Relaxed structures from a DFT study of these cases:
- bis(tert-butylimido)bis(dimethylamido)molybdenum adsorbed on a full inhibitor layer of butylphosphonic acid (bound by BuPO3H2 + OH* → PC4H10O3* + H2O; 5.4 per nm²) on amorphous Al2O3 with 7.2 OH per nm²
- the reaction [C4H9O3P]H* + Mo(NtBu)2(NMe2)2 → [C4H9O3P]Mo(NtBu)2(NMe2)* + HNMe2 (Mo(NtBu)2(NMe2)2 = bis(tert-butylimido)bis(dimethylamido)molybdenum) at a full inhibitor layer of butylphosphonic acid (bound by BuPO3H2 + OH* → PC4H10O3* + H2O; 5.4 per nm²) on amorphous Al2O3 with 7.2 OH per nm²
- the reaction O-H* + Mo(NtBu)2(NMe2)2 → O-Mo(NtBu)2(NMe2)* + HNMe2 (Mo(NtBu)2(NMe2)2 = bis(tert-butylimido)bis(dimethylamido)molybdenum) at a full inhibitor layer of butylphosphonic acid (bound by BuPO3H2 + OH* → PC4H10O3* + H2O; 5.4 per nm²) on amorphous Al2O3 with 7.2 OH per nm²
- bis(tert-butylimido)bis(dimethylamido)molybdenum adsorbed on a full inhibitor layer of butylphosphonic acid (bound by BuPO3H2 + OH* → PC4H10O3* + H2O; 5.4 per nm²), less one molecule per cell, on amorphous Al2O3 with 7.2 OH per nm²
- the reaction O-H* + Mo(NtBu)2(NMe2)2 → O-Mo(NtBu)2(NMe2)* + HNMe2 (Mo(NtBu)2(NMe2)2 = bis(tert-butylimido)bis(dimethylamido)molybdenum) at a full inhibitor layer of butylphosphonic acid (bound by BuPO3H2 + OH* → PC4H10O3* + H2O; 5.4 per nm²), less one molecule per cell, on amorphous Al2O3 with 7.2 OH per nm²
- the reaction [C4H9O3P]H* + Mo(NtBu)2(NMe2)2 → [C4H9O3P]Mo(NtBu)2(NMe2)* + HNMe2 (Mo(NtBu)2(NMe2)2 = bis(tert-butylimido)bis(dimethylamido)molybdenum) at a full inhibitor layer of butylphosphonic acid (bound by BuPO3H2 + OH* → PC4H10O3* + H2O; 5.4 per nm²), less one molecule per cell, on amorphous Al2O3 with 7.2 OH per nm²

They can include metastable forms and reference structures, such as a clean host or a free molecule. Learned potentials proposed many of the starting structures, and made any amorphous part.

A slab (Al36C36H98MoN4O73P6), relaxed in r2SCAN+rVV10 with the first 52 atoms held:
254
Lattice="10.3634 0 0 -0.0736 10.699 0 0 0 37.5" pbc="T T F"
H 0.559 4.656 6
H 9.607 0.713 6.199
H 5.632 10.403 6.731
O 0.467 5.129 6.829
O 9.748 10.666 6.761
H 9.216 6.821 7.071
O 5.081 10.394 7.52
H 5.85 3.325 7.611
H 1.074 0.032 7.696
O 8.667 6.339 7.703
O 9.895 2.857 7.856
O 7.309 9.059 7.923
O 7.394 1.112 8.008
O 5.21 2.731 8.013
O 2.407 3.369 8.13
Al 9.449 4.684 8.081
Al 1.776 5.05 8.104
O 2.843 6.349 8.106
Al 8.641 10.293 8.097
O 1.708 0.529 8.281
Al 1.059 2.227 8.485
Al 5.694 1.061 8.626
O 7.882 4.029 8.639
O 9.609 8.793 8.656
Al 8.473 2.212 8.85
Al 5.698 9.097 8.78
Al 8.071 7.672 8.858
O 3.776 9.044 9.201
Al 3.864 3.176 9.336
O 0.419 4.942 9.326
O 9.387 0.712 9.424
Al 3.141 7.388 9.432
O 4.031 1.361 9.509
O 6.329 7.542 9.528
Al 2.936 10.63 9.5
O 5.972 10.427 9.972
Al 6.879 4.149 10.114
O 0.801 2.328 10.245
O 5.134 4.168 10.174
Al 10.305 8.272 10.16
O 1.593 7.613 10.329
O 9.011 7.104 10.36
O 7.605 2.534 10.503
O 2.728 4.054 10.619
Al 0.226 0.58 10.739
O 4.096 6.629 10.674
Al 0.954 4.024 10.782
O 1.936 10.629 10.955
O 7.274 5.504 11.122
Al 5.875 6.843 11.183
O 9.971 9.604 11.252
Al 4.009 4.947 11.604
Al 8.901 5.94 11.7
Al 5.877 10.213 11.691
O 10.037 4.53 11.931
Al 8.236 1.936 12.05
Al 1.992 7.285 12.1
O 6.256 8.473 12.151
O 9.889 1.354 12.256
O 4.415 0.153 12.353
O 7.181 0.533 12.509
O 4.609 3.43 12.629
O 2.459 5.628 12.59
O 5.236 5.892 12.644
Al 2.543 10.349 12.646
O 0.304 7.47 12.678
Al 10.082 9.163 12.91
Al 4.164 1.796 13.12
O 2.78 8.557 13.096
O 7.758 3.226 13.208
O 2.481 1.451 13.314
O 8.592 6 13.447
O 0.896 10.281 13.469
Al 6.067 3.524 13.714
Al 0.736 1.334 13.797
Al 9.451 4.379 13.829
Al 6.996 8.461 13.789
O 8.716 8.649 13.848
Al 6.894 0.735 14.274
O 5.546 1.859 14.282
Al 2.104 5.365 14.306
Al 4.991 6.097 14.342
O 10.298 2.813 14.354
Al 9.766 7.033 14.42
O 0.409 5.497 14.584
O 6.231 9.825 14.659
O 6.159 7.311 14.814
O 3.343 6.602 14.87
O 5.75 4.646 15.008
Al 2.613 8.267 15.047
O 8.331 1.005 15.134
O 2.779 3.954 15.098
O 0.818 8.128 15.132
O 3.515 9.928 15.288
O 8.565 4.146 15.549
Al 9.07 2.475 15.619
H 2.875 10.601 15.608
O 1.097 0.765 15.691
H 6.578 6.902 15.676
H 0.506 8.355 16.02
Al 5.166 9.792 16.049
O 8.95 7.253 16.052
H 8.906 10.412 16.226
H 8.945 4.609 16.365
P 3.07 3.783 16.602
O 3.184 2.243 16.815
O 6.906 6.113 16.812
O 6.627 2.72 16.857
Al 6.115 4.473 16.861
O 9.562 10.212 16.944
O 5.9 0.369 16.993
P 0.292 0.732 16.975
O 2.599 8.165 16.967
O 9.863 2.043 17.148
O 4.343 4.442 17.08
O 5.049 8.46 17.158
H 0.8 4.096 17.305
P 8.354 6.543 17.274
H 1.786 5.551 17.44
H 3.84 2.085 17.606
C 1.777 4.468 17.608
O 9.147 5.358 17.733
P 6.15 1.629 17.839
P 3.771 8.038 17.959
H 7.833 8.693 18.19
H 2.17 0.99 18.322
H 1.439 10.062 18.346
C 1.25 0.418 18.427
H 8.199 0.703 18.602
O 4.866 1.959 18.594
O 3.911 6.674 18.567
C 8.086 7.715 18.608
O 6.471 4.465 18.697
H 3.743 10.221 18.943
C 7.414 1.303 19.063
C 2.075 4.165 19.079
H 7.191 7.351 19.124
H 10.07 8.384 19.158
H 7.86 2.279 19.281
H 1.888 3.105 19.275
H 3.135 4.34 19.275
C 3.547 9.21 19.309
H 4.686 6.331 19.552
C 9.254 7.788 19.586
H 2.484 9.157 19.551
H 0.051 1.702 19.686
H 9.661 6.784 19.727
C 0.571 0.74 19.763
H 1.407 6.064 19.779
H 5.014 2.866 19.901
H 0.206 4.794 19.944
H 10.094 10.687 19.973
P 6.107 4.691 20.138
C 1.274 5.012 20.054
H 6.729 10.26 20.177
C 6.861 0.642 20.331
O 5.348 6 20.386
H 5.284 8.448 20.405
H 5.837 0.972 20.51
C 4.322 8.929 20.606
H 2.334 1.56 20.68
O 5.253 3.478 20.664
H 8.231 3.928 20.763
H 8.49 9.382 20.804
C 1.571 0.81 20.919
H 8.113 5.664 20.897
C 8.839 8.356 20.935
H 2.033 10.562 21.01
C 7.59 4.734 21.136
H 3.197 7.161 21.112
H 4.553 9.885 21.083
H 7.972 7.797 21.31
H 8.711 0.634 21.444
C 1.739 4.796 21.487
C 7.676 0.953 21.577
H 2.806 5.016 21.585
C 3.52 8.087 21.593
H 0.462 8.886 21.606
H 7.711 2.038 21.71
H 1.593 3.762 21.807
H 2.606 8.634 21.85
C 9.96 8.319 21.956
H 10.298 7.294 22.135
H 0.302 2.04 22.184
H 1.199 5.438 22.187
C 0.923 1.143 22.256
H 0.283 0.329 22.603
C 7.371 4.587 22.641
H 5.177 7.178 22.634
H 6.947 9.922 22.71
C 7.092 0.307 22.824
H 6.754 3.701 22.832
H 9.329 3.736 22.883
C 4.293 7.777 22.862
H 9.649 8.74 22.913
H 6.085 0.685 23.025
H 1.68 1.321 23.023
H 6.802 5.441 23.021
C 8.688 4.459 23.401
H 9.225 5.414 23.364
H 4.625 8.696 23.356
H 3.69 7.221 23.583
H 7.705 0.509 23.706
H 4.217 4.718 23.676
H 6.916 7.975 24.091
H 1.854 5.217 24.349
H 1.563 8.565 24.279
C 4.442 4.592 24.746
C 8.496 4.015 24.845
H 8.446 8.557 24.776
H 3.409 10.209 24.794
H 8.008 3.037 24.885
H 5.481 4.866 24.914
H 8 6.852 24.932
C 7.61 7.871 24.926
H 4.322 3.523 24.98
H 0.383 9.707 24.953
C 1.055 8.877 25.194
H 9.451 3.936 25.369
H 7.866 4.714 25.401
C 2.174 5.06 25.39
H 5.776 9.832 25.406
H 2.313 0.639 25.504
H 1.999 4.002 25.633
N 3.57 5.403 25.568
H 0.457 8.04 25.56
C 2.897 10.49 25.716
H 1.539 5.666 26.037
C 6.908 8.19 26.249
C 6.446 9.648 26.247
H 7.304 10.321 26.164
C 2.081 9.31 26.251
H 3.718 0.104 26.446
N 5.784 7.302 26.417
N 2.925 8.189 26.548
Mo 4.098 6.895 26.737
H 5.909 9.876 27.17
H 8.752 8.601 27.317
H 8.211 6.914 27.425
C 7.877 7.954 27.414
H 0.694 10.568 27.351
C 1.358 9.721 27.541
H 0.761 8.89 27.921
H 2.081 10.006 28.307
H 7.387 8.169 28.365
H 5.983 5.62 28.645
N 4.02 6.355 28.626
H 2.077 7.055 28.975
C 5.119 5.698 29.303
C 2.871 6.518 29.49
H 4.838 4.685 29.625
H 2.476 5.544 29.814
H 5.416 6.258 30.202
H 3.139 7.079 30.398

A slab (Al36C36H98MoN4O73P6), relaxed in r2SCAN+rVV10 with the first 52 atoms held:
254
Lattice="10.3634 0 0 -0.0736 10.699 0 0 0 37.5" pbc="T T F"
H 0.559 4.656 6
H 9.607 0.713 6.199
H 5.632 10.403 6.731
O 0.467 5.129 6.829
O 9.748 10.666 6.761
H 9.216 6.821 7.071
O 5.081 10.394 7.52
H 5.85 3.325 7.611
H 1.074 0.032 7.696
O 8.667 6.339 7.703
O 9.895 2.857 7.856
O 7.309 9.059 7.923
O 7.394 1.112 8.008
O 5.21 2.731 8.013
O 2.407 3.369 8.13
Al 9.449 4.684 8.081
Al 1.776 5.05 8.104
O 2.843 6.349 8.106
Al 8.641 10.293 8.097
O 1.708 0.529 8.281
Al 1.059 2.227 8.485
Al 5.694 1.061 8.626
O 7.882 4.029 8.639
O 9.609 8.793 8.656
Al 8.473 2.212 8.85
Al 5.698 9.097 8.78
Al 8.071 7.672 8.858
O 3.776 9.044 9.201
Al 3.864 3.176 9.336
O 0.419 4.942 9.326
O 9.387 0.712 9.424
Al 3.141 7.388 9.432
O 4.031 1.361 9.509
O 6.329 7.542 9.528
Al 2.936 10.63 9.5
O 5.972 10.427 9.972
Al 6.879 4.149 10.114
O 0.801 2.328 10.245
O 5.134 4.168 10.174
Al 10.305 8.272 10.16
O 1.593 7.613 10.329
O 9.011 7.104 10.36
O 7.605 2.534 10.503
O 2.728 4.054 10.619
Al 0.226 0.58 10.739
O 4.096 6.629 10.674
Al 0.954 4.024 10.782
O 1.936 10.629 10.955
O 7.274 5.504 11.122
Al 5.875 6.843 11.183
O 9.971 9.604 11.252
Al 4.009 4.947 11.604
Al 8.902 5.942 11.702
Al 5.877 10.212 11.691
O 10.037 4.531 11.931
Al 8.234 1.936 12.05
Al 1.989 7.283 12.099
O 6.255 8.472 12.151
O 9.889 1.356 12.255
O 4.414 0.153 12.352
O 7.18 0.533 12.508
O 4.61 3.43 12.631
O 2.459 5.628 12.592
O 5.235 5.893 12.647
Al 2.543 10.35 12.644
O 0.3 7.466 12.673
Al 10.082 9.16 12.91
Al 4.165 1.796 13.12
O 2.776 8.557 13.093
O 7.758 3.226 13.209
O 2.481 1.452 13.311
O 8.59 5.999 13.449
O 0.896 10.281 13.464
Al 6.067 3.525 13.718
Al 0.736 1.334 13.792
Al 9.451 4.379 13.828
Al 6.995 8.456 13.789
O 8.715 8.646 13.848
Al 6.892 0.731 14.273
O 5.545 1.858 14.283
Al 2.104 5.367 14.309
Al 4.99 6.096 14.345
O 10.299 2.814 14.352
Al 9.761 7.031 14.423
O 0.408 5.498 14.586
O 6.228 9.82 14.655
O 6.161 7.309 14.821
O 3.342 6.607 14.871
O 5.75 4.646 15.013
Al 2.606 8.273 15.037
O 8.332 1.002 15.127
O 2.787 3.958 15.097
O 0.809 8.132 15.12
O 3.518 9.931 15.282
O 8.564 4.144 15.548
Al 9.069 2.473 15.615
H 2.881 10.605 15.604
O 1.097 0.764 15.682
H 6.58 6.901 15.681
H 0.499 8.369 16.007
Al 5.167 9.786 16.048
O 8.946 7.253 16.06
H 8.904 10.405 16.216
H 8.947 4.606 16.365
P 3.077 3.771 16.599
O 3.198 2.228 16.792
O 6.906 6.111 16.827
O 6.628 2.715 16.856
Al 6.118 4.469 16.869
O 9.563 10.203 16.932
O 5.933 0.352 16.987
P 0.291 0.725 16.965
O 2.573 8.182 16.952
O 9.862 2.034 17.142
O 4.347 4.429 17.09
O 5.026 8.457 17.16
H 0.806 4.05 17.306
P 8.358 6.537 17.283
H 1.769 5.519 17.447
H 3.849 2.062 17.584
C 1.778 4.435 17.61
O 9.153 5.348 17.728
P 6.161 1.616 17.834
P 3.739 8.039 17.947
H 7.876 8.688 18.227
H 2.166 0.989 18.315
H 1.447 10.055 18.33
C 1.251 0.407 18.414
O 3.859 6.667 18.543
H 8.222 0.725 18.597
O 4.868 1.925 18.581
C 8.104 7.699 18.633
O 6.474 4.453 18.712
H 3.661 10.215 18.931
C 7.431 1.315 19.059
C 2.082 4.129 19.078
H 7.198 7.346 19.139
H 10.118 8.275 19.185
H 7.863 2.298 19.269
H 1.96 3.056 19.257
H 3.127 4.365 19.285
C 3.518 9.198 19.305
H 4.622 6.309 19.521
C 9.269 7.731 19.619
H 2.469 9.103 19.591
C 0.559 0.72 19.745
H 0.045 1.685 19.67
H 1.296 5.969 19.814
H 9.619 6.709 19.775
H 4.984 2.834 19.871
H 0.167 4.631 19.924
H 10.077 10.669 19.936
P 6.054 4.673 20.141
C 1.22 4.905 20.059
H 6.782 10.267 20.183
C 6.896 0.65 20.332
H 5.322 8.47 20.301
O 5.274 5.971 20.363
H 5.87 0.967 20.517
O 5.201 3.448 20.64
C 4.374 8.954 20.556
H 2.317 1.516 20.693
H 8.18 3.965 20.838
H 8.605 9.385 20.825
C 1.539 0.776 20.918
H 7.99 5.693 21.021
C 8.888 8.339 20.962
H 4.635 9.923 20.986
H 1.987 10.522 21.021
C 7.493 4.736 21.203
H 3.298 7.201 21.224
H 7.987 7.84 21.342
H 8.757 0.682 21.417
C 1.675 4.675 21.493
C 7.718 0.976 21.569
H 2.69 5.054 21.642
C 3.667 8.144 21.636
H 0.543 8.745 21.637
H 7.73 2.061 21.707
H 1.693 3.612 21.74
C 10.006 8.235 21.987
H 2.784 8.701 21.972
H 0.242 2.012 22.147
C 0.866 1.119 22.239
H 1.019 5.17 22.213
H 10.276 7.191 22.166
H 5.443 7.287 22.508
H 0.228 0.304 22.586
C 7.205 4.534 22.692
H 7.066 9.923 22.699
C 7.171 0.309 22.821
H 6.609 3.624 22.826
C 4.584 7.886 22.819
H 9.718 8.677 22.944
H 6.151 0.646 23.03
H 1.608 1.309 23.016
H 9.152 3.691 23.044
H 6.59 5.357 23.07
H 4.96 8.827 23.228
C 8.485 4.424 23.514
H 9.021 5.38 23.486
H 4.077 7.363 23.631
H 7.785 0.528 23.698
H 4.054 5.009 23.863
H 1.919 6.349 23.956
H 3.254 10.217 23.963
H 6.933 8.416 24.397
H 3.21 1.138 24.68
H 1.013 9.508 24.816
C 3.508 0.103 24.867
H 7.654 6.867 24.852
H 7.743 3.027 24.994
C 8.215 4.013 24.955
C 4.024 4.923 24.96
C 1.913 6.069 25.02
H 4.578 0.086 25.08
H 1.414 5.092 25.099
C 7.583 7.922 25.119
H 8.582 8.365 25.055
H 3.571 3.949 25.197
H 5.046 4.928 25.334
H 7.54 4.717 25.449
H 0.836 0.444 25.457
H 9.136 3.968 25.54
N 3.26 6.002 25.551
H 1.314 6.801 25.562
C 1.156 10.149 25.688
C 2.647 10.225 26.048
H 6.275 10.081 26.165
N 3.108 8.899 26.349
C 7.027 8.087 26.536
H 0.586 9.734 26.522
N 5.723 7.473 26.615
Mo 3.966 7.417 26.732
H 7.913 10.046 26.845
C 6.927 9.576 26.879
H 2.545 1.418 27.097
C 2.921 0.409 27.285
H 7.999 6.314 27.317
H 3.981 0.469 27.536
C 7.948 7.381 27.538
H 8.958 7.796 27.485
H 6.508 9.707 27.879
H 2.314 10.69 28.141
N 3.574 7.044 28.625
H 7.573 7.507 28.555
H 1.692 7.969 28.595
H 5.386 6.064 29.013
C 2.352 7.45 29.287
C 4.482 6.374 29.533
H 1.812 6.582 29.69
H 4.015 5.481 29.972
H 2.569 8.122 30.132
H 4.766 7.037 30.365

A slab (Al36C36H98MoN4O73P6), relaxed in r2SCAN+rVV10 with the first 52 atoms held:
254
Lattice="10.3634 0 0 -0.0736 10.699 0 0 0 37.5" pbc="T T F"
H 0.559 4.656 6
H 9.607 0.713 6.199
H 5.632 10.403 6.731
O 0.467 5.129 6.829
O 9.748 10.666 6.761
H 9.216 6.821 7.071
O 5.081 10.394 7.52
H 5.85 3.325 7.611
H 1.074 0.032 7.696
O 8.667 6.339 7.703
O 9.895 2.857 7.856
O 7.309 9.059 7.923
O 7.394 1.112 8.008
O 5.21 2.731 8.013
O 2.407 3.369 8.13
Al 9.449 4.684 8.081
Al 1.776 5.05 8.104
O 2.843 6.349 8.106
Al 8.641 10.293 8.097
O 1.708 0.529 8.281
Al 1.059 2.227 8.485
Al 5.694 1.061 8.626
O 7.882 4.029 8.639
O 9.609 8.793 8.656
Al 8.473 2.212 8.85
Al 5.698 9.097 8.78
Al 8.071 7.672 8.858
O 3.776 9.044 9.201
Al 3.864 3.176 9.336
O 0.419 4.942 9.326
O 9.387 0.712 9.424
Al 3.141 7.388 9.432
O 4.031 1.361 9.509
O 6.329 7.542 9.528
Al 2.936 10.63 9.5
O 5.972 10.427 9.972
Al 6.879 4.149 10.114
O 0.801 2.328 10.245
O 5.134 4.168 10.174
Al 10.305 8.272 10.16
O 1.593 7.613 10.329
O 9.011 7.104 10.36
O 7.605 2.534 10.503
O 2.728 4.054 10.619
Al 0.226 0.58 10.739
O 4.096 6.629 10.674
Al 0.954 4.024 10.782
O 1.936 10.629 10.955
O 7.274 5.504 11.122
Al 5.875 6.843 11.183
O 9.971 9.604 11.252
Al 4.009 4.947 11.604
Al 8.901 5.941 11.7
Al 5.877 10.212 11.691
O 10.037 4.53 11.931
Al 8.235 1.936 12.05
Al 1.992 7.285 12.1
O 6.255 8.474 12.152
O 9.889 1.354 12.256
O 4.415 0.153 12.353
O 7.18 0.533 12.509
O 4.609 3.429 12.629
O 2.459 5.628 12.59
O 5.236 5.892 12.644
Al 2.543 10.349 12.645
O 0.303 7.47 12.678
Al 10.082 9.163 12.91
Al 4.164 1.796 13.121
O 2.779 8.557 13.096
O 7.758 3.226 13.208
O 2.481 1.45 13.314
O 8.592 6 13.447
O 0.896 10.281 13.469
Al 6.067 3.524 13.714
Al 0.736 1.334 13.797
Al 9.45 4.379 13.828
Al 6.995 8.46 13.79
O 8.716 8.648 13.848
Al 6.894 0.734 14.274
O 5.545 1.859 14.283
Al 2.104 5.364 14.306
Al 4.991 6.097 14.342
O 10.298 2.813 14.353
Al 9.766 7.032 14.42
O 0.409 5.497 14.584
O 6.23 9.825 14.66
O 6.159 7.311 14.815
O 3.343 6.601 14.87
O 5.75 4.646 15.008
Al 2.613 8.267 15.047
O 8.331 1.005 15.134
O 2.779 3.953 15.097
O 0.818 8.128 15.131
O 3.515 9.928 15.289
O 8.565 4.146 15.548
Al 9.07 2.475 15.619
H 2.875 10.601 15.609
O 1.096 0.764 15.691
H 6.578 6.901 15.677
H 0.506 8.354 16.019
O 8.95 7.252 16.053
Al 5.166 9.792 16.051
H 8.904 10.412 16.226
H 8.945 4.609 16.365
P 3.069 3.781 16.601
O 3.185 2.241 16.814
O 6.905 6.112 16.813
O 6.625 2.719 16.86
Al 6.113 4.473 16.863
O 9.56 10.212 16.945
O 5.902 0.367 16.995
P 0.29 0.731 16.975
O 2.597 8.164 16.966
O 9.863 2.043 17.148
O 4.342 4.441 17.081
O 5.047 8.46 17.159
H 0.799 4.093 17.303
P 8.354 6.541 17.275
H 1.784 5.548 17.437
H 3.839 2.083 17.605
C 1.776 4.465 17.606
O 9.146 5.356 17.734
P 6.149 1.628 17.841
P 3.768 8.038 17.959
H 7.832 8.691 18.193
H 2.17 0.987 18.321
H 1.436 10.061 18.347
C 1.249 0.417 18.426
H 8.2 0.706 18.607
O 4.865 1.957 18.595
O 3.908 6.673 18.567
C 8.086 7.713 18.61
O 6.468 4.466 18.7
H 3.732 10.221 18.941
C 7.414 1.306 19.067
C 2.073 4.165 19.078
H 7.192 7.348 19.127
H 10.072 8.38 19.156
H 7.858 2.282 19.284
H 1.888 3.104 19.275
H 3.132 4.342 19.275
C 3.542 9.209 19.308
H 4.68 6.331 19.552
C 9.256 7.786 19.587
H 2.481 9.15 19.554
H 0.052 1.705 19.684
H 9.66 6.782 19.728
C 0.57 0.742 19.762
H 1.401 6.063 19.775
H 5.01 2.864 19.902
H 0.201 4.793 19.934
C 1.268 5.011 20.05
H 10.091 10.692 19.972
P 6.101 4.691 20.14
H 6.73 10.262 20.18
C 6.862 0.643 20.335
O 5.341 5.998 20.388
H 5.285 8.45 20.396
H 5.839 0.975 20.516
C 4.325 8.933 20.602
H 2.335 1.558 20.679
O 5.247 3.476 20.665
H 8.225 3.93 20.767
H 8.494 9.383 20.802
C 1.57 0.811 20.918
H 8.104 5.666 20.906
C 8.844 8.358 20.935
H 2.029 10.562 21.011
C 7.583 4.734 21.141
H 3.2 7.17 21.125
H 4.561 9.891 21.072
H 7.978 7.8 21.314
H 8.716 0.636 21.443
C 1.727 4.796 21.484
C 7.68 0.951 21.581
H 2.791 5.025 21.588
C 3.53 8.097 21.598
H 0.468 8.891 21.602
H 7.712 2.036 21.719
H 1.589 3.76 21.8
H 2.62 8.648 21.862
C 9.967 8.324 21.954
H 10.306 7.3 22.134
H 0.306 2.047 22.181
H 1.176 5.43 22.183
C 0.922 1.148 22.255
H 0.28 0.336 22.602
C 7.361 4.582 22.645
H 5.196 7.191 22.625
H 6.964 9.912 22.709
C 7.102 0.298 22.827
H 6.745 3.696 22.832
H 9.323 3.739 22.887
C 4.316 7.791 22.861
H 9.657 8.746 22.911
H 6.093 0.669 23.03
H 1.68 1.323 23.021
H 6.79 5.435 23.026
H 4.653 8.711 23.348
C 8.677 4.455 23.408
H 9.209 5.413 23.38
H 3.719 7.238 23.59
H 7.715 0.5 23.709
H 4.153 4.741 23.668
H 6.9 7.978 24.116
H 1.578 8.566 24.286
H 1.8 5.265 24.364
C 4.393 4.617 24.735
C 8.482 3.999 24.848
H 8.445 8.506 24.814
H 3.45 10.185 24.806
H 8.007 3.014 24.878
H 5.432 4.9 24.889
H 7.951 6.811 24.937
H 0.401 9.726 24.935
H 4.285 3.547 24.971
C 7.589 7.84 24.95
C 1.064 8.893 25.192
H 9.434 3.928 25.378
H 7.839 4.686 25.405
C 2.13 5.083 25.397
H 2.351 0.639 25.466
H 5.79 9.826 25.46
H 1.956 4.019 25.615
N 3.528 5.421 25.569
H 0.456 8.065 25.563
C 2.922 10.49 25.711
H 1.501 5.671 26.066
H 7.327 10.279 26.222
C 6.894 8.153 26.279
C 2.083 9.33 26.254
C 6.458 9.619 26.297
N 5.752 7.287 26.43
H 3.73 0.112 26.45
N 2.91 8.203 26.578
Mo 4.065 6.893 26.758
H 5.926 9.842 27.224
H 0.696 10.619 27.316
H 8.175 6.835 27.434
C 7.858 7.881 27.44
H 8.744 8.515 27.355
C 1.351 9.77 27.528
H 0.745 8.951 27.919
H 2.069 10.064 28.296
H 7.369 8.088 28.394
H 5.853 5.414 28.564
N 3.966 6.327 28.64
H 2.107 7.188 29.072
C 5.041 5.588 29.269
H 4.689 4.613 29.634
C 2.887 6.608 29.562
H 2.441 5.678 29.943
H 5.446 6.136 30.133
H 3.25 7.176 30.432
